Relaxed crystal structures

ZnAl2GeN4 (I-4), relaxed in r2SCAN:
{"group": "I-4", "cell": {"a": 4.419, "c": 8.88}, "sites": [["Zn", "2a", 0, 0, 0], ["Al", "2c", 0, 0.5, 0.25], ["Al", "2b", 0, 0, 0.5], ["Ge", "2d", 0, 0.5, 0.75], ["N", "8g", 0.2334, 0.7621, 0.6313]]}

ZnAl3GeN5 (P1), relaxed in r2SCAN:
{"group": "P1", "cell": {"a": 5.415, "b": 5.413, "c": 8.266, "alpha": 70.89, "beta": 96.32, "gamma": 109.63}, "sites": [["Zn", "1a", 0, 0, 0], ["Zn", "1a", 0.0014, 0.8017, 0.405], ["Al", "1a", 0.4915, 0.2978, 0.4038], ["Al", "1a", -0.0014, 0.1989, 0.5976], ["Al", "1a", 0.4962, 0.5007, 0.0032], ["Al", "1a", 0.498, 0.0976, 0.7999], ["Al", "1a", 0.0022, 0.4005, 0.2047], ["Al", "1a", 0.4983, 0.7033, 0.6013], ["Ge", "1a", 0.0048, 0.6, 0.8042], ["Ge", "1a", 0.4905, 0.8933, 0.2026], ["N", "1a", 0.1324, 0.7658, 0.2023], ["N", "1a", 0.6249, 0.0764, 0.6011], ["N", "1a", 0.1281, 0.3931, 0.0025], ["N", "1a", 0.6046, 0.6706, 0.4016], ["N", "1a", 0.1287, 0.9717, 0.7867], ["N", "1a", 0.6208, 0.2715, 0.2017], ["N", "1a", 0.1305, 0.5552, 0.6205], ["N", "1a", 0.6047, 0.8701, 0.0028], ["N", "1a", 0.1287, 0.1948, 0.4004], ["N", "1a", 0.629, 0.4766, 0.8031]]}

ZnGa2AlGeN5 (P1), relaxed in r2SCAN:
{"group": "P1", "cell": {"a": 5.479, "b": 5.476, "c": 8.367, "alpha": 70.86, "beta": 96.29, "gamma": 109.59}, "sites": [["Zn", "1a", 0, 0, 0], ["Zn", "1a", 0.0001, 0.7997, 0.4018], ["Ga", "1a", 0.4921, 0.2996, 0.3992], ["Ga", "1a", -0.0011, 0.2004, 0.5959], ["Al", "1a", 0.4971, 0.502, -0.0018], ["Ga", "1a", 0.498, 0.0958, 0.8009], ["Ga", "1a", 0.0033, 0.4037, 0.1977], ["Al", "1a", 0.4983, 0.7031, 0.5986], ["Ge", "1a", 0.0053, 0.6014, 0.7998], ["Ge", "1a", 0.4912, 0.8933, 0.2009], ["N", "1a", 0.1365, 0.774, 0.2004], ["N", "1a", 0.6213, 0.0698, 0.599], ["N", "1a", 0.1326, 0.3944, 0.9919], ["N", "1a", 0.6068, 0.6788, 0.3995], ["N", "1a", 0.1226, 0.9651, 0.791], ["N", "1a", 0.616, 0.2695, 0.1922], ["N", "1a", 0.1336, 0.5656, 0.6163], ["N", "1a", 0.6088, 0.863, 0.0075], ["N", "1a", 0.1237, 0.1863, 0.3966], ["N", "1a", 0.6334, 0.4856, 0.7991]]}

ZnGa3TiN5 (P1), relaxed in r2SCANh:
{"group": "P1", "cell": {"a": 5.525, "b": 5.543, "c": 8.449, "alpha": 70.85, "beta": 96.2, "gamma": 109.2}, "sites": [["Zn", "1a", 0, 0, 0], ["Zn", "1a", -0.0008, 0.8036, 0.4006], ["Ga", "1a", 0.4905, 0.3001, 0.4021], ["Ga", "1a", -0.0041, 0.199, 0.5964], ["Ga", "1a", 0.4937, 0.5021, 0.0012], ["Ga", "1a", 0.4938, 0.0959, 0.7988], ["Ga", "1a", 0.0017, 0.4047, 0.2027], ["Ga", "1a", 0.4933, 0.7008, 0.5996], ["Ti", "1a", -0.0045, 0.5981, 0.8012], ["Ti", "1a", 0.497, 0.9007, 0.2009], ["N", "1a", 0.1403, 0.7736, 0.2008], ["N", "1a", 0.6214, 0.0744, 0.5994], ["N", "1a", 0.1231, 0.3888, 0.9983], ["N", "1a", 0.6089, 0.6727, 0.3998], ["N", "1a", 0.1228, 0.9674, 0.7903], ["N", "1a", 0.6224, 0.2786, 0.2004], ["N", "1a", 0.1222, 0.562, 0.6138], ["N", "1a", 0.6105, 0.8721, 0.0014], ["N", "1a", 0.1235, 0.1858, 0.399], ["N", "1a", 0.6196, 0.472, 0.8013]]}

ZnGa2AlGeN5 (P1), relaxed in r2SCANh:
{"group": "P1", "cell": {"a": 5.466, "b": 5.463, "c": 8.347, "alpha": 70.86, "beta": 96.29, "gamma": 109.6}, "sites": [["Zn", "1a", 0, 0, 0], ["Zn", "1a", 0.0001, 0.7998, 0.4018], ["Ga", "1a", 0.4922, 0.2997, 0.3992], ["Ga", "1a", -0.001, 0.2003, 0.596], ["Al", "1a", 0.497, 0.502, -0.0017], ["Ga", "1a", 0.498, 0.0958, 0.8009], ["Ga", "1a", 0.0033, 0.4037, 0.1977], ["Al", "1a", 0.4983, 0.7031, 0.5986], ["Ge", "1a", 0.0053, 0.6015, 0.7999], ["Ge", "1a", 0.4912, 0.8934, 0.2009], ["N", "1a", 0.137, 0.7738, 0.2004], ["N", "1a", 0.6214, 0.0701, 0.599], ["N", "1a", 0.1325, 0.3949, 0.9918], ["N", "1a", 0.6064, 0.6789, 0.3993], ["N", "1a", 0.1228, 0.9649, 0.7908], ["N", "1a", 0.616, 0.2691, 0.1923], ["N", "1a", 0.1335, 0.5653, 0.6166], ["N", "1a", 0.6083, 0.8631, 0.0076], ["N", "1a", 0.1239, 0.1867, 0.3966], ["N", "1a", 0.6339, 0.4855, 0.7992]]}

ZnAl2GeN4 (P-42m), relaxed in r2SCAN:
{"group": "P-42m", "cell": {"a": 4.451, "c": 4.372}, "sites": [["Zn", "1a", 0, 0, 0], ["Ge", "1d", 0.5, 0.5, 0], ["Al", "2f", 0.5, 0, 0.5], ["N", "4n", 0.262, 0.262, 0.2597]]}

ZnAl3GeN5 (P1), relaxed in r2SCAN:
{"group": "P1", "cell": {"a": 9.395, "b": 9.394, "c": 5.392, "alpha": 95.7, "beta": 95.68, "gamma": 112.97}, "sites": [["Zn", "1a", 0.8, 0.2, 0], ["Zn", "1a", 0.25, 0.2472, 0.7434], ["Zn", "1a", 0.7497, 0.7492, 0.255], ["Zn", "1a", 0.1997, 0.798, 0.004], ["Al", "1a", 0.4487, 0.0496, 0.7463], ["Al", "1a", 0.9002, 0.0983, 0.4999], ["Al", "1a", 0.3487, 0.1475, 0.2522], ["Al", "1a", 0.699, 0.2996, 0.5003], ["Al", "1a", 0.1521, 0.3507, 0.2477], ["Al", "1a", 0.5015, 0.503, 0.5023], ["Al", "1a", 0.9543, 0.5508, 0.2495], ["Al", "1a", 0.4002, 0.5992, 0.0024], ["Al", "1a", 0.848, 0.6507, 0.7506], ["Al", "1a", 0.298, 0.6965, 0.496], ["Al", "1a", 0.6513, 0.8471, 0.7499], ["Al", "1a", 0.1025, 0.8994, 0.499], ["Ge", "1a", 0.0006, -0.0007, 0.0004], ["Ge", "1a", 0.601, 0.401, -0.0034], ["Ge", "1a", 0.0512, 0.4502, 0.7472], ["Ge", "1a", 0.5486, 0.9513, 0.2495], ["N", "1a", 0.1841, 0.183, 0.077], ["N", "1a", 0.6274, 0.2406, 0.8017], ["N", "1a", 0.0754, 0.2905, 0.5492], ["N", "1a", 0.5384, 0.3395, 0.3082], ["N", "1a", 0.9999, 0.3974, 0.0595], ["N", "1a", 0.4489, 0.4472, 0.8191], ["N", "1a", 0.8872, 0.4861, 0.5618], ["N", "1a", 0.3397, 0.5358, 0.3119], ["N", "1a", 0.7907, 0.5756, 0.0555], ["N", "1a", 0.2396, 0.6254, 0.8004], ["N", "1a", 0.6834, 0.6823, 0.5815], ["N", "1a", 0.1339, 0.7323, 0.3336], ["N", "1a", 0.5764, 0.7929, 0.055], ["N", "1a", 0.0289, 0.8398, 0.8056], ["N", "1a", 0.4884, 0.8858, 0.5598], ["N", "1a", 0.9478, 0.9471, 0.3119], ["N", "1a", 0.3995, 0.9985, 0.064], ["N", "1a", 0.8408, 0.0284, 0.8054], ["N", "1a", 0.2907, 0.0766, 0.5514], ["N", "1a", 0.7322, 0.1323, 0.3338]]}

ZnAl3GeN5 (Cm), relaxed in r2SCAN:
{"group": "Cm", "cell": {"a": 10.382, "b": 15.67, "c": 5.391, "beta": 100.5}, "sites": [["Zn", "2a", 0.25, 0, 0.746], ["Zn", "2a", 0.7501, 0, 0.2452], ["Zn", "4b", 0.5008, 0.2997, 0.0051], ["Al", "4b", 0.4995, 0.3989, 0.4981], ["Al", "4b", 0.2507, 0.1, 0.2486], ["Al", "4b", 0.4999, 0.2008, 0.5007], ["Al", "4b", 0.5042, 0.1, -0.0012], ["Al", "4b", 0.7532, 0.2005, 0.2481], ["Al", "4b", 0.7505, 0.0997, 0.7559], ["Ge", "2a", 0.0006, 0, 0], ["Ge", "2a", 0.5032, 0, 0.5062], ["Ge", "4b", 0.2517, 0.2, 0.7475], ["N", "2a", 0.1848, 0, 0.0782], ["N", "2a", 0.448, 0, 0.8156], ["N", "2a", 0.6838, 0, 0.5787], ["N", "2a", 0.9499, 0, 0.3127], ["N", "4b", 0.4335, 0.1936, 0.8019], ["N", "4b", 0.1847, 0.1073, 0.5508], ["N", "4b", 0.44, 0.0976, 0.3131], ["N", "4b", 0.7009, 0.3013, 0.0602], ["N", "4b", 0.6881, 0.2001, 0.5627], ["N", "4b", 0.6853, 0.1079, 0.0546], ["N", "4b", 0.4349, 0.2991, 0.334], ["N", "4b", 0.4353, 0.4062, 0.8044]]}

ZnAl3GeN5 (Cm), relaxed in BEEF-vdW:
{"group": "Cm", "cell": {"a": 10.491, "b": 15.838, "c": 5.448, "beta": 100.49}, "sites": [["Zn", "2a", 0.25, 0, 0.746], ["Zn", "2a", 0.7498, 0, 0.2443], ["Zn", "4b", 0.5005, 0.2996, 0.0053], ["Al", "4b", 0.4993, 0.3989, 0.4979], ["Al", "4b", 0.2507, 0.1, 0.2484], ["Al", "4b", 0.4996, 0.2008, 0.5002], ["Al", "4b", 0.5044, 0.1, -0.0014], ["Al", "4b", 0.7532, 0.2006, 0.2479], ["Al", "4b", 0.7501, 0.0998, 0.7556], ["Ge", "2a", 0.0003, 0, -0.0001], ["Ge", "2a", 0.5033, 0, 0.5065], ["Ge", "4b", 0.2516, 0.2, 0.747], ["N", "2a", 0.1853, 0, 0.0798], ["N", "2a", 0.4488, 0, 0.8174], ["N", "2a", 0.6841, 0, 0.5801], ["N", "2a", 0.9503, 0, 0.314], ["N", "4b", 0.4338, 0.1931, 0.8007], ["N", "4b", 0.1839, 0.1074, 0.549], ["N", "4b", 0.4398, 0.0979, 0.312], ["N", "4b", 0.7016, 0.3013, 0.0614], ["N", "4b", 0.6875, 0.1996, 0.5612], ["N", "4b", 0.685, 0.1086, 0.0533], ["N", "4b", 0.4343, 0.2991, 0.3356], ["N", "4b", 0.4346, 0.4062, 0.8027]]}
